Relaxed point defects in Cd5SeS4 (R3m)

Each is one defect in a periodic cell, named by the atoms that it adds and removes. Nearby atoms may have rearranged, and its site needn't be the most stable one. Unless it was free, the lattice is the bulk crystal's, which may come from another functional.

One interstitial Ag atom (AgCd35S28Se7), relaxed in r2SCAN+rVV10 with the lattice free:
71
Lattice="-10.4556 -3.6222 -0.0017 8.3637 -7.2421 0.0012 -25.0897 4.8268 17.1308" pbc="T T T"
Cd 4.187 -7.241 0.024
Cd -10.475 -3.634 0.036
Cd -6.267 -3.593 0.037
Cd 2.12 -3.635 0.039
Cd -4.061 -7.338 0.075
Cd 0.03 -7.093 0.076
Cd -2.23 -3.679 0.074
S -4.175 0 2.543
S -4.168 -7.254 2.578
S -8.357 -7.24 2.554
S 0.012 -7.23 2.579
S -10.446 -3.625 2.553
S -6.27 -3.622 2.555
S -2.099 -3.623 2.577
Cd -6.273 -8.456 3.38
Cd -12.542 -4.822 3.378
Cd -8.357 -4.829 3.384
Cd -4.188 -4.836 3.393
Cd 0.006 -4.813 3.393
Cd -10.436 -1.216 3.391
Cd -6.258 -1.209 3.38
S -10.458 -8.437 5.921
S -12.544 -4.825 5.912
S -8.358 -4.829 5.918
S -4.183 -4.843 5.923
S -14.633 -1.214 5.913
S -10.433 -1.208 5.921
S -6.26 -1.207 5.914
Cd -14.628 -6.049 6.718
Cd -10.454 -6.025 6.736
Cd -6.275 -6.046 6.736
Cd -16.734 -2.412 6.717
Cd -12.53 -2.407 6.717
Cd -8.345 -2.417 6.736
Cd -10.448 1.206 6.733
S -14.629 -6.058 9.26
S -10.453 -6.029 9.276
S -20.905 -2.416 9.272
S -16.742 -2.408 9.259
S -12.525 -2.403 9.26
S -8.35 -2.416 9.277
S -14.637 1.199 9.276
Cd -14.632 -3.623 9.961
Cd -16.721 -7.251 10.08
Cd -18.82 -3.627 10.081
Cd -10.445 -3.617 10.08
Cd -20.899 -0.005 10.081
Cd -16.73 0 10.079
Cd -12.541 0.006 10.081
S -14.632 -3.622 12.545
S -22.987 -3.609 12.63
S -18.831 -3.622 12.63
S -10.434 -3.608 12.63
S -25.083 -0.023 12.628
S -20.898 -0.016 12.63
S -16.742 0.005 12.629
Cd -16.776 -4.863 13.417
Cd -27.178 -1.21 13.446
Cd -14.634 -1.145 13.418
Cd -20.849 2.385 13.417
Cd -20.914 -4.828 13.455
Cd -22.99 -1.202 13.454
Cd -18.811 -1.217 13.454
Ag -23.001 3.616 15.155
Se -27.177 -1.213 16.102
Se -22.964 -1.19 16.104
Se -18.812 -1.241 16.104
Se -29.297 2.43 16.105
Se -25.105 -4.721 16.158
Se -31.253 -1.244 16.158
Se -25.171 2.339 16.16
